Relaxed structures from a DFT study of the gas-phase reaction Si(OCH3)3(CH2CH2CH3) + Si(NH2)4 → Si(NH2)(OCH3)2(CH2CH2CH3) + Si(NH2)3(OCH3); second reactant: a molecular model of an amino group, surface modeled: silicon nitride

They can include metastable forms and fragments. Learned potentials proposed many of the starting structures.

A free molecule (5 C, 15 H, 1 N, 2 O and 1 Si atoms, singlet), relaxed in ωB97X-D3(BJ):
24
pbc="F F F"
C -1.747 -1.518 1.526
H -0.885 -1.032 2.01
H -2.509 -1.703 2.299
H -1.41 -2.499 1.15
C -2.304 -0.661 0.389
H -3.202 -1.151 -0.027
H -2.647 0.305 0.798
C -1.293 -0.402 -0.738
H -1.787 0.11 -1.583
H -0.926 -1.357 -1.156
Si 0.175 0.648 -0.281
N -0.234 2.106 0.503
H -0.968 2.723 0.2
H 0.14 2.342 1.407
O 1.216 -0.044 0.795
C 1.872 -1.263 0.502
H 1.195 -2.123 0.646
H 2.248 -1.286 -0.536
H 2.727 -1.377 1.186
O 0.939 0.877 -1.723
C 2.111 1.667 -1.816
H 1.962 2.661 -1.36
H 2.362 1.799 -2.88
H 2.964 1.18 -1.311

The products' complex (6 C, 24 H, 4 N, 3 O and 2 Si atoms, singlet), relaxed in ωB97X-D3(BJ):
39
pbc="F F F"
C -0.453 -2.967 2.526
H -0.035 -3.901 2.114
H -1.101 -3.239 3.375
H 0.388 -2.373 2.918
C -1.227 -2.197 1.455
H -2.089 -2.802 1.124
H -1.652 -1.283 1.904
C -0.369 -1.811 0.242
H 0.076 -2.713 -0.216
H -0.997 -1.36 -0.543
Si 0.991 -0.591 0.598
O 2.28 -1.236 1.402
C 2.967 -2.366 0.9
H 3.957 -2.419 1.379
H 2.42 -3.297 1.128
H 3.111 -2.306 -0.193
O 1.472 -0.115 -0.911
C 2.578 0.755 -1.084
H 2.712 1.423 -0.217
H 2.403 1.378 -1.976
H 3.506 0.176 -1.227
O -1.717 1.413 -0.224
C -2.908 0.695 -0.487
H -2.824 0.098 -1.412
H -3.105 0.015 0.356
H -3.768 1.38 -0.592
N 0.563 0.737 1.587
H 0.903 0.77 2.535
H -0.365 1.124 1.483
Si -1.044 2.377 -1.398
N -0.652 1.319 -2.693
H -0.05 0.536 -2.471
H -0.426 1.71 -3.595
N 0.15 3.212 -0.505
H 0.756 3.865 -0.976
H 0.628 2.719 0.236
N -2.053 3.559 -2.11
H -2.311 4.388 -1.601
H -2.715 3.326 -2.832

An intermediate (6 C, 24 H, 4 N, 3 O and 2 Si atoms, singlet), relaxed in ωB97X-D3(BJ):
39
pbc="F F F"
C 1.963 2.764 -0.153
H 1.597 2.301 -1.084
H 3.061 2.676 -0.173
H 1.713 3.837 -0.18
C 1.39 2.084 1.092
H 1.821 2.569 1.985
H 0.302 2.268 1.158
C 1.661 0.569 1.138
H 2.731 0.386 0.947
H 1.464 0.192 2.154
Si 0.59 -0.401 -0.065
O 0.491 -2.048 0.149
C 0.954 -3.07 -0.704
H 1.928 -3.461 -0.359
H 0.228 -3.9 -0.689
H 1.065 -2.723 -1.743
O -0.901 -0.237 1.061
C -1.101 -0.894 2.293
H -2.142 -0.739 2.62
H -0.91 -1.974 2.2
H -0.423 -0.484 3.06
O 1.56 -0.359 -1.482
C 2.918 -0.72 -1.485
H 3.195 -1.368 -0.633
H 3.565 0.177 -1.444
H 3.159 -1.27 -2.411
N -3.445 0.594 -1.501
H -3.608 1.564 -1.726
H -3.533 0.021 -2.325
Si -2.32 0.15 -0.216
N -0.693 0.525 -1.056
H -0.517 1.525 -0.982
H -0.645 0.302 -2.044
N -2.795 1.419 0.848
H -3.714 1.822 0.765
H -2.387 1.552 1.756
N -2.653 -1.531 -0.263
H -2.083 -2.228 0.181
H -3.489 -1.889 -0.693
